Relaxed structures from a DFT study of perovskite CaTiO3 with 2 Nb for Ti and 1 Ca vacancy in 8 formula units; lowest arrangement found, stress-free

They can include metastable forms, forms that only their symmetry keeps from distorting, and reference structures, such as a clean host or a free molecule. Many lattices were held, and may come from another functional. Learned potentials proposed many of the starting structures, and made any amorphous part.

A crystal, started in the perovskite structure (7 Ca, 2 Nb, 24 O and 6 Ti atoms), relaxed in PBEsol with the lattice free:
39
Lattice="7.6678 -0.079 0.0162 -0.0789 7.6481 0.0014 0.0162 0.0014 7.6312" pbc="T T T"
O 5.388 1.545 0.033
O 1.527 5.555 0.014
Ca 3.879 7.261 0.013
O 2.306 -0.007 1.602
O 0.03 1.611 1.572
O 6.16 3.748 1.7
O 3.809 5.46 1.742
Nb 1.97 1.928 1.83
Ti 5.71 1.824 1.95
Ti 5.633 5.544 1.867
Ti 1.816 5.738 1.925
O 5.51 -0.032 2.244
O -0.01 6.077 2.17
O 1.598 3.827 2.268
O 3.866 2.15 2.386
Ca 7.43 -0.015 3.811
Ca 3.73 0.069 3.826
O 1.649 1.486 3.838
O 6.206 2.047 3.84
Ca 3.576 4.018 3.84
Ca 7.494 3.965 3.834
O 5.554 5.315 3.837
O 2.17 5.966 3.821
O 3.84 2.166 5.29
O 5.502 -0.051 5.42
O 1.592 3.827 5.413
O -0.014 6.092 5.462
Ti 1.866 1.834 5.697
Ti 1.805 5.689 5.733
Nb 5.648 1.898 5.784
Ti 5.627 5.626 5.751
O 3.816 5.482 5.908
O 6.173 3.771 5.98
O 2.289 0.024 6.061
O 0.033 1.621 6.097
O 2.155 2.27 7.626
Ca 0.133 3.677 7.622
O 5.921 6.023 7.642
Ca 0.077 7.483 7.626

A crystal, started in the perovskite structure (7 Ca, 2 Nb, 24 O and 6 Ti atoms), relaxed in r2SCAN+rVV10 with the lattice free:
39
Lattice="7.6732 -0.0714 0.0177 -0.0712 7.6533 0.001 0.0177 0.001 7.6448" pbc="T T T"
O 5.396 1.553 0.034
O 1.54 5.565 0.016
Ca 3.885 7.277 0.013
O 2.305 -0.004 1.613
O 0.033 1.615 1.575
O 6.162 3.757 1.709
O 3.816 5.463 1.749
Nb 1.982 1.936 1.826
Ti 5.642 5.559 1.872
Ti 1.826 5.741 1.924
Ti 5.724 1.836 1.957
O 5.515 -0.029 2.238
O -0.004 6.074 2.166
O 1.601 3.831 2.267
O 3.873 2.153 2.387
Ca 7.449 -0.014 3.821
Ca 3.738 0.062 3.833
O 1.653 1.5 3.847
O 6.207 2.049 3.847
Ca 3.591 4.02 3.847
Ca 7.511 3.971 3.843
O 5.562 5.335 3.846
O 2.167 5.97 3.829
O 3.847 2.169 5.302
O 5.504 -0.049 5.441
O 1.595 3.829 5.427
O -0.007 6.089 5.481
Ti 1.868 1.845 5.7
Ti 1.819 5.7 5.744
Nb 5.651 1.906 5.802
Ti 5.638 5.636 5.764
O 3.825 5.481 5.919
O 6.177 3.778 5.985
O 2.29 0.025 6.064
O 0.036 1.622 6.105
O 2.169 2.273 7.64
Ca 0.132 3.696 7.634
Ca 0.076 7.493 7.641
O 5.933 6.019 7.657

A crystal, started in the perovskite structure (7 Ca, 2 Nb, 24 O and 6 Ti atoms), relaxed in LDA with the lattice free:
39
Lattice="7.5856 -0.088 0.0184 -0.0878 7.5742 0.0016 0.0184 0.0016 7.5585" pbc="T T T"
O 5.305 1.516 0.04
O 1.486 5.486 0.014
Ca 3.838 7.182 0.012
O 0.019 1.585 1.542
O 2.285 -0.015 1.569
O 6.101 3.703 1.683
O 3.752 5.395 1.722
Nb 1.956 1.906 1.825
Ti 5.662 1.811 1.925
Ti 5.578 5.502 1.859
Ti 1.802 5.676 1.9
O 5.441 -0.048 2.235
O -0.027 6.024 2.157
O 1.563 3.786 2.254
O 3.825 2.132 2.382
Ca 7.343 -0.021 3.777
Ca 3.687 0.075 3.793
O 1.624 1.447 3.795
O 6.152 2.023 3.805
Ca 7.409 3.94 3.802
Ca 3.529 3.985 3.808
O 5.477 5.246 3.803
O 2.139 5.909 3.786
O 3.789 2.141 5.22
O 1.563 3.777 5.352
O -0.03 6.039 5.402
O 5.342 7.511 5.364
Ti 1.855 1.837 5.645
Nb 5.597 1.873 5.73
Ti 5.575 5.567 5.703
Ti 1.795 5.65 5.681
O 6.119 3.731 5.933
O 3.761 5.413 5.861
O 2.267 0.011 6.012
O 0.025 1.594 6.048
O 2.132 2.252 7.545
Ca 0.14 3.629 7.552
O 5.856 5.969 7.572
Ca 0.092 7.405 7.555
